Relaxed structures: R-3m Ba3Nb2O8(01-12) on Pbam PbZrO3(100)

2 cells of Ba3Nb2O8(01-12) on 1 of PbZrO3(100), with [01-1-1] along [001]; the film is strained by +3.5% and −1.7% in the plane and −1.0% along its normal. The learned potential PET-MAD placed the film on the substrate, for up to three pairs of terminations. DFT then relaxed up to 6 Å on each side of the interface, with the rest of the substrate held and the rest of the film rigid, and the same atoms of each slab alone.

The interface (24 Ba, 16 Nb, 148 O, 28 Pb and 28 Zr atoms), relaxed in r2SCAN+rVV10:
244
Lattice="8.193 0 0 0 11.8044 0 0 0 53.76" pbc="T T F"
O 0.007 1.377 6.776
O 4.104 1.502 6.831
Zr 2.041 1.475 7.369
Zr 6.163 1.473 7.369
Pb 8.182 10.057 7.453
Pb 4.089 4.586 7.643
O 2.058 3.02 8.48
O 6.141 3.011 8.489
O 6.246 11.742 8.565
O 1.964 11.758 8.581
O 2.587 5.87 8.772
O 5.597 5.867 8.772
O 1.409 8.964 8.755
O 6.775 8.955 8.756
Pb 4.096 7.162 9.919
Pb 8.192 7.52 9.854
O 4.095 3.99 10.118
O 8.192 4.584 10.113
Zr 2.071 10.354 10.128
Zr 6.12 10.352 10.13
Zr 1.996 4.463 10.157
Zr 6.194 4.461 10.156
O 4.096 9.983 10.249
Pb 8.191 1.55 10.397
Pb 4.093 1.709 10.467
O 0 10.818 10.541
O 1.896 2.721 11.386
O 6.296 2.724 11.39
O 2.292 5.879 11.641
O 5.897 5.881 11.639
O 1.703 8.872 11.657
O 6.491 8.872 11.656
O 2.407 11.7 11.702
O 5.786 11.702 11.698
O 0 1.11 12.777
Pb 0 10.284 12.833
Pb 4.096 10.354 12.79
O 4.096 1.858 12.92
Zr 2.051 7.371 13.021
Zr 6.142 7.371 13.021
Zr 2.051 1.469 13.121
Zr 6.142 1.469 13.121
O 4.096 7.76 13.223
Pb 0 4.382 13.31
Pb 4.096 4.452 13.353
O 0 7.013 13.366
O 1.786 3.086 14.36
O 6.407 3.086 14.36
O 2.232 0 14.541
O 5.961 0 14.541
O 2.439 5.902 14.541
O 5.754 5.902 14.541
O 1.786 8.718 14.723
O 6.407 8.718 14.723
O 0 4.792 15.717
Pb 4.096 7.352 15.73
Pb 0 7.422 15.773
O 4.096 4.045 15.86
Zr 2.051 10.335 15.962
Zr 6.142 10.335 15.962
Zr 2.051 4.433 16.061
Zr 6.142 4.433 16.061
O 4.096 9.947 16.163
Pb 0 1.52 16.25
Pb 4.096 1.45 16.293
O 0 10.694 16.306
O 1.786 2.816 17.3
O 6.407 2.816 17.3
O 2.439 0 17.482
O 5.754 0 17.482
O 2.232 5.902 17.482
O 5.961 5.902 17.482
O 1.786 8.989 17.663
O 6.407 8.989 17.663
O 0 1.11 18.658
Pb 0 10.284 18.713
Pb 4.096 10.354 18.67
O 4.096 1.858 18.8
Zr 2.051 7.371 18.902
Zr 6.142 7.371 18.902
Zr 2.051 1.469 19.002
Zr 6.142 1.469 19.002
O 4.096 7.76 19.103
Pb 0 4.382 19.191
Pb 4.096 4.452 19.233
O 0 7.013 19.246
O 1.786 3.086 20.24
O 6.407 3.086 20.24
O 2.232 0 20.422
O 5.961 0 20.422
O 2.439 5.902 20.422
O 5.754 5.902 20.422
O 1.786 8.718 20.604
O 6.407 8.718 20.604
O 0 4.792 21.598
Pb 4.096 7.352 21.611
O 4.096 4.045 21.741
Pb 0 7.422 21.653
Zr 2.051 10.335 21.842
Zr 6.142 10.335 21.842
Zr 2.051 4.433 21.942
Zr 6.142 4.433 21.942
O 4.096 9.947 22.044
Pb 4.074 1.345 22.086
Pb 0.001 1.46 22.189
O 0.002 10.614 22.197
O 5.785 0.142 23.186
O 2.4 0.081 23.256
O 1.649 2.947 23.328
O 6.532 2.972 23.311
O 5.808 5.92 23.348
O 2.395 5.911 23.388
O 1.897 9.037 23.592
O 6.282 9.064 23.627
O 0.001 0.976 24.45
Pb 4.071 10.187 24.557
O 4.067 1.888 24.692
Pb 0.037 10.336 24.659
Zr 6.069 1.457 24.824
Pb 4.15 4.731 24.844
Zr 6.237 7.346 24.812
Zr 2.02 7.401 24.85
Zr 2.084 1.377 24.898
Pb 0.046 4.15 25.018
O 0.029 6.997 24.97
O 4.111 7.837 25.061
O 5.97 11.716 26.1
O 6.788 2.778 26.176
O 5.638 5.918 26.21
O 1.545 2.803 26.254
O 1.947 11.763 26.349
O 2.531 5.939 26.36
O 1.759 8.717 26.53
O 6.489 8.55 26.584
Pb 4.153 7.309 27.344
Zr 6.02 10.243 27.439
O 4.009 9.967 27.483
Pb 8.162 1.798 27.623
Ba 0.233 6.979 27.837
Zr 2.029 10.311 27.812
O 7.93 10.915 28.047
Ba 3.067 3.838 28.212
O 0.347 4.122 28.492
O 5.592 3.411 29.098
O 1.025 9.107 29.24
O 5.998 9.763 29.449
Nb 7.13 4.231 29.716
O 2.641 11.292 29.704
O 7.041 6.055 30.001
Nb 7.774 10.178 30.029
O 3.093 5.642 30.244
O 2.92 2.771 30.753
O 7.684 0.005 30.895
Ba 5.32 1.399 30.923
Ba 5.248 7.591 30.955
O 7.482 3.284 31.248
O 2.963 8.602 31.155
Nb 2.975 10.398 31.363
O 7.578 9.018 31.466
Nb 3.09 4.41 31.622
O 4.618 10.844 32.11
Ba 0.998 1.591 32.509
Ba 1.079 7.391 32.536
O 4.661 4.521 32.574
O 1.69 10.724 32.656
O 1.641 4.654 32.766
O 6.4 1.5 33.297
O 6.369 7.303 33.279
Ba 7.047 10.472 33.546
Ba 7.032 4.484 33.63
O 3.346 1.644 33.768
O 3.315 7.495 33.847
Nb 5.012 1.545 34.539
Nb 5.012 7.447 34.539
O 0.446 0.032 35.231
O 0.423 3.007 35.234
O 0.446 5.934 35.231
O 0.423 8.909 35.234
Ba 2.818 4.471 35.422
Ba 2.818 10.374 35.422
O 5.192 0.063 35.628
O 5.201 3.035 35.615
O 5.192 5.966 35.628
O 5.201 8.938 35.615
Nb 0.621 1.521 36.314
Nb 0.621 7.423 36.314
O 2.291 1.526 37.115
O 2.291 7.428 37.115
Ba 6.79 4.485 37.301
Ba 6.79 10.387 37.301
O 7.449 1.512 37.566
O 7.449 7.414 37.566
O 4.019 4.484 37.916
O 4.019 10.386 37.916
Ba 4.678 1.537 38.184
Ba 4.678 7.439 38.184
O 0.979 4.523 38.377
O 0.979 10.425 38.377
Nb 2.654 4.496 39.169
Nb 2.654 10.398 39.169
O 6.258 0.056 39.864
O 6.281 2.983 39.861
O 6.258 5.958 39.864
O 6.281 8.885 39.861
Ba 0.46 1.52 40.052
Ba 0.46 7.423 40.052
O 2.843 0.084 40.246
O 2.843 5.987 40.246
O 2.834 3.014 40.258
O 2.834 8.917 40.258
Nb 6.455 4.472 40.944
Nb 6.455 10.374 40.944
O 8.14 4.512 41.686
O 8.14 10.414 41.686
Ba 4.443 1.529 41.895
Ba 4.443 7.431 41.895
O 5.104 4.391 42.231
O 5.104 10.294 42.231
O 1.6 1.733 42.571
O 1.6 7.635 42.571
Ba 2.272 4.496 42.814
Ba 2.272 10.398 42.814
O 6.835 1.432 42.993
O 6.835 7.334 42.993
Nb 0.274 1.588 43.858
Nb 0.274 7.49 43.858
O 3.799 0.332 44.231
O 3.799 6.235 44.231
Ba 6.261 4.714 44.624
Ba 6.261 10.616 44.624
O 0.591 5.899 44.755
O 0.591 11.801 44.755
O 0.389 3.135 44.878
O 0.389 9.037 44.878
O 3.931 3.296 45.201
O 3.931 9.198 45.201
Nb 4.133 1.462 45.682
Nb 4.133 7.364 45.682
O 5.829 0.95 46.113
O 5.829 6.852 46.113
Ba 1.979 4.554 46.442
Ba 1.979 10.456 46.442
O 2.907 1 46.971
O 2.907 6.902 46.971

The strained slab of R-3m Ba3Nb2O8(01-12) alone (24 Ba, 16 Nb and 64 O atoms), relaxed in r2SCAN+rVV10:
104
Lattice="8.193 0 0 0 11.8044 0 0 0 32" pbc="T T F"
O 0.276 3.922 6.755
O 0.282 9.837 6.758
Ba 1.243 1.597 7.3
Ba 1.246 7.508 7.301
O 5.57 3.951 7.658
O 5.573 9.845 7.653
Nb 7.283 4.41 8.068
Nb 7.282 10.312 8.069
O 7.497 0.335 8.566
O 7.504 6.237 8.561
O 2.835 0.188 8.867
O 2.832 6.091 8.868
O 2.632 2.948 8.988
O 2.636 8.85 8.989
Ba 5.161 1.771 9.14
Ba 5.164 7.668 9.137
O 7.62 3.271 9.504
O 7.623 9.171 9.502
Nb 2.948 4.541 9.881
Nb 2.951 10.443 9.882
O 4.572 4.385 10.764
O 4.574 10.289 10.765
Ba 0.967 1.551 10.932
Ba 0.967 7.451 10.932
O 1.618 4.674 11.163
O 1.619 10.577 11.163
O 6.333 1.461 11.525
O 6.332 7.362 11.524
Ba 6.987 4.486 11.846
Ba 6.989 10.389 11.845
O 3.294 1.576 12.062
O 3.293 7.478 12.064
Nb 4.975 1.546 12.803
Nb 4.975 7.448 12.803
O 0.409 0.032 13.495
O 0.386 3.007 13.498
O 0.409 5.935 13.495
O 0.386 8.909 13.498
Ba 2.781 4.472 13.687
Ba 2.781 10.374 13.687
O 5.155 0.064 13.892
O 5.164 3.036 13.88
O 5.155 5.966 13.892
O 5.164 8.938 13.88
Nb 0.584 1.521 14.578
Nb 0.584 7.423 14.578
O 2.254 1.526 15.38
O 2.254 7.429 15.38
Ba 6.753 4.486 15.565
Ba 6.753 10.388 15.565
O 7.412 1.512 15.83
O 7.412 7.415 15.83
O 3.982 4.484 16.18
O 3.982 10.386 16.18
Ba 4.641 1.538 16.449
Ba 4.641 7.44 16.449
O 0.942 4.524 16.642
O 0.942 10.426 16.642
Nb 2.617 4.497 17.433
Nb 2.617 10.399 17.433
O 6.221 0.056 18.129
O 6.244 2.983 18.126
O 6.221 5.958 18.129
O 6.244 8.886 18.126
Ba 0.423 1.521 18.317
Ba 0.423 7.423 18.317
O 2.806 0.085 18.51
O 2.797 3.015 18.522
O 2.806 5.987 18.51
O 2.797 8.917 18.522
Nb 6.418 4.472 19.209
Nb 6.418 10.375 19.209
O 8.103 4.512 19.951
O 8.103 10.414 19.951
Ba 4.406 1.53 20.16
Ba 4.406 7.432 20.16
O 5.066 4.392 20.496
O 5.066 10.294 20.496
O 1.563 1.733 20.835
O 1.563 7.636 20.835
Ba 2.235 4.496 21.078
Ba 2.235 10.398 21.078
O 6.798 1.433 21.257
O 6.798 7.335 21.257
Nb 0.237 1.589 22.122
Nb 0.237 7.491 22.122
O 3.762 0.333 22.496
O 3.762 6.235 22.496
Ba 6.223 4.715 22.889
Ba 6.223 10.617 22.889
O 0.554 5.899 23.02
O 0.554 11.802 23.02
O 0.352 3.136 23.142
O 0.352 9.038 23.142
O 3.894 3.296 23.465
O 3.894 9.199 23.465
Nb 4.096 1.462 23.946
Nb 4.096 7.364 23.946
O 5.792 0.951 24.378
O 5.792 6.853 24.378
Ba 1.942 4.555 24.706
Ba 1.942 10.457 24.706
O 2.87 1 25.235
O 2.87 6.902 25.235

The interface (24 Ba, 16 Nb, 148 O, 28 Pb and 28 Zr atoms), relaxed in r2SCAN+rVV10:
244
Lattice="8.193 0 0 0 11.8044 0 0 0 53.76" pbc="T T F"
O 0.012 1.425 6.547
O 4.096 1.377 6.61
Zr 2.069 1.296 7.162
Zr 6.126 1.264 7.15
Pb 8.155 4.048 7.305
Pb 4.178 4.566 7.365
Pb 8.129 7.485 8.011
O 6.296 2.93 8.128
O 1.898 2.95 8.174
O 2.515 5.718 8.348
O 5.843 5.673 8.327
O 2.061 11.709 8.438
O 6.102 11.785 8.525
O 6.601 8.797 8.631
O 1.728 8.575 8.856
O 0.02 4.567 9.524
Pb 3.655 7.378 9.498
O 4.118 3.993 9.745
Zr 6.157 10.19 9.911
Zr 1.995 10.26 9.931
Zr 2.071 4.438 9.97
Zr 6.132 4.52 9.998
O 4.073 9.98 10.085
Pb 8.167 1.464 10.246
Pb 4.146 1.39 10.287
O 8.188 10.736 10.357
O 6.383 2.796 11.191
O 1.809 2.853 11.243
O 2.296 5.982 11.284
O 2.432 0.032 11.4
O 5.747 0.02 11.417
O 5.976 5.851 11.457
O 1.865 9.049 11.693
O 6.354 9.026 11.659
O 0 1.11 12.584
Pb 0 10.284 12.639
Pb 4.096 10.354 12.597
O 4.096 1.858 12.727
Zr 2.051 7.371 12.828
Zr 6.142 7.371 12.828
Zr 2.051 1.469 12.928
Zr 6.142 1.469 12.928
O 4.096 7.76 13.03
Pb 0 4.382 13.117
Pb 4.096 4.452 13.16
O 0 7.013 13.172
O 1.786 3.086 14.167
O 6.407 3.086 14.167
O 2.232 0 14.348
O 5.961 0 14.348
O 2.439 5.902 14.348
O 5.754 5.902 14.348
O 1.786 8.718 14.53
O 6.407 8.718 14.53
O 0 4.792 15.524
Pb 4.096 7.352 15.537
Pb 0 7.422 15.58
O 4.096 4.045 15.667
Zr 2.051 10.335 15.768
Zr 6.142 10.335 15.768
Zr 2.051 4.433 15.868
Zr 6.142 4.433 15.868
O 4.096 9.947 15.97
Pb 0 1.52 16.057
Pb 4.096 1.45 16.1
O 0 10.694 16.113
O 1.786 2.816 17.107
O 6.407 2.816 17.107
O 2.439 0 17.288
O 5.754 0 17.288
O 2.232 5.902 17.288
O 5.961 5.902 17.288
O 1.786 8.989 17.47
O 6.407 8.989 17.47
O 0 1.11 18.464
Pb 0 10.284 18.52
Pb 4.096 10.354 18.477
O 4.096 1.858 18.607
Zr 2.051 7.371 18.709
Zr 6.142 7.371 18.709
Zr 2.051 1.469 18.809
Zr 6.142 1.469 18.809
O 4.096 7.76 18.91
Pb 0 4.382 18.997
Pb 4.096 4.452 19.04
O 0 7.013 19.053
O 1.786 3.086 20.047
O 6.407 3.086 20.047
O 2.232 0 20.229
O 5.961 0 20.229
O 2.439 5.902 20.229
O 5.754 5.902 20.229
O 1.786 8.718 20.41
O 6.407 8.718 20.41
O 0 4.792 21.405
Pb 4.096 7.352 21.417
O 4.096 4.045 21.547
Pb 0 7.422 21.46
Zr 2.051 10.335 21.649
Zr 6.142 10.335 21.649
Zr 2.051 4.433 21.749
Zr 6.142 4.433 21.749
O 4.096 9.947 21.851
Pb 4.115 1.428 21.977
Pb 0.033 1.5 21.996
O 8.187 10.592 22.019
O 6.53 2.851 23.005
O 2.205 6.006 23.029
O 5.755 0.032 23.133
O 2.452 0.087 23.106
O 1.641 2.952 23.122
O 5.977 5.952 23.162
O 6.27 9.029 23.447
O 1.895 9.101 23.441
O 0.013 0.997 24.312
Pb 4.08 10.357 24.316
Pb 8.159 10.247 24.39
O 4.135 1.953 24.462
Zr 2.058 7.315 24.472
Zr 6.109 7.301 24.629
Zr 2.112 1.53 24.735
Zr 6.157 1.465 24.66
Pb 0.186 4.227 24.828
O 8.182 7.277 24.805
O 4.062 7.791 24.915
O 6.634 3.013 25.933
O 2.405 0.042 26.092
O 1.416 2.846 26.053
O 2.082 6.106 26.127
O 5.944 0.109 26.185
Pb 4.682 4.087 26.306
O 5.898 6.046 26.324
O 1.744 8.739 26.51
O 6.556 8.728 26.479
Pb 0.204 7.164 27.069
Pb 3.798 7.431 27.131
Zr 6.263 10.413 27.442
Zr 1.969 10.504 27.43
O 4.12 9.823 27.664
O 0.033 11.028 27.717
Ba 8.027 2.05 27.988
O 5.293 3.642 28.572
O 2.311 3.078 29.416
Ba 6.07 6.271 29.382
O 2.426 10.662 29.402
O 5.888 10.447 29.473
Nb 4.137 9.827 29.861
Nb 4.029 3.363 29.963
O 4.061 7.994 30.137
O 7.922 7.894 30.328
O 7.696 1.993 30.709
O 4.2 4.968 30.913
O 7.713 5.066 30.904
Ba 1.913 6.374 31.112
Ba 1.897 0.677 31.16
O 4.345 2.019 31.175
O 8.108 10.845 31.386
O 4.047 10.563 31.542
Nb 7.876 3.456 31.825
Nb 7.965 9.078 31.773
Ba 6.058 0.336 32.365
O 1.337 3.349 32.631
O 1.283 8.561 32.738
O 6.463 8.869 32.872
O 6.51 3.429 33.074
Ba 5.784 6.215 33.063
O 3.01 0.469 33.515
O 3.036 6.25 33.49
Ba 3.747 3.221 33.751
Ba 3.668 9.34 33.792
O 8.157 0.476 34.019
O 8.121 6.158 34.093
Nb 1.643 0.42 34.76
Nb 1.643 6.322 34.76
O 5.247 1.881 35.455
O 5.27 4.809 35.452
O 5.247 7.784 35.455
O 5.27 10.711 35.452
Ba 7.642 3.346 35.643
Ba 7.642 9.248 35.643
O 1.832 1.91 35.837
O 1.823 4.84 35.849
O 1.832 7.812 35.837
O 1.823 10.742 35.849
Nb 5.444 0.395 36.535
Nb 5.444 6.298 36.535
O 7.114 0.401 37.336
O 7.114 6.303 37.336
Ba 3.421 3.36 37.522
Ba 3.421 9.262 37.522
O 4.079 0.387 37.787
O 4.079 6.289 37.787
O 0.649 3.358 38.137
O 0.649 9.26 38.137
Ba 1.309 0.412 38.406
Ba 1.309 6.314 38.406
O 5.803 3.398 38.599
O 5.803 9.3 38.599
Nb 7.478 3.371 39.39
Nb 7.478 9.273 39.39
O 2.912 1.857 40.083
O 2.889 4.832 40.086
O 2.912 7.76 40.083
O 2.889 10.735 40.086
Ba 5.284 0.395 40.274
Ba 5.284 6.297 40.274
O 7.658 1.889 40.479
O 7.667 4.861 40.467
O 7.658 7.791 40.479
O 7.667 10.763 40.467
Nb 3.086 3.346 41.166
Nb 3.086 9.249 41.166
O 4.77 3.386 41.908
O 4.77 9.288 41.908
Ba 1.074 0.404 42.117
Ba 1.074 6.306 42.117
O 1.734 3.266 42.453
O 1.734 9.168 42.453
O 6.423 0.607 42.792
O 6.423 6.51 42.792
Ba 7.095 3.37 43.035
Ba 7.095 9.273 43.035
O 3.465 0.307 43.214
O 3.465 6.209 43.214
Nb 5.097 0.463 44.079
Nb 5.097 6.365 44.079
O 0.43 5.109 44.453
O 0.43 11.011 44.453
Ba 2.891 3.589 44.846
Ba 2.891 9.491 44.846
O 5.414 4.774 44.977
O 5.414 10.676 44.977
O 5.213 2.01 45.099
O 5.213 7.912 45.099
O 0.562 2.171 45.422
O 0.562 8.073 45.422
Nb 0.764 0.336 45.903
Nb 0.764 6.238 45.903
O 2.46 5.727 46.335
O 2.46 11.629 46.335
Ba 6.803 3.429 46.663
Ba 6.803 9.331 46.663
O 7.73 5.776 47.192
O 7.73 11.679 47.192
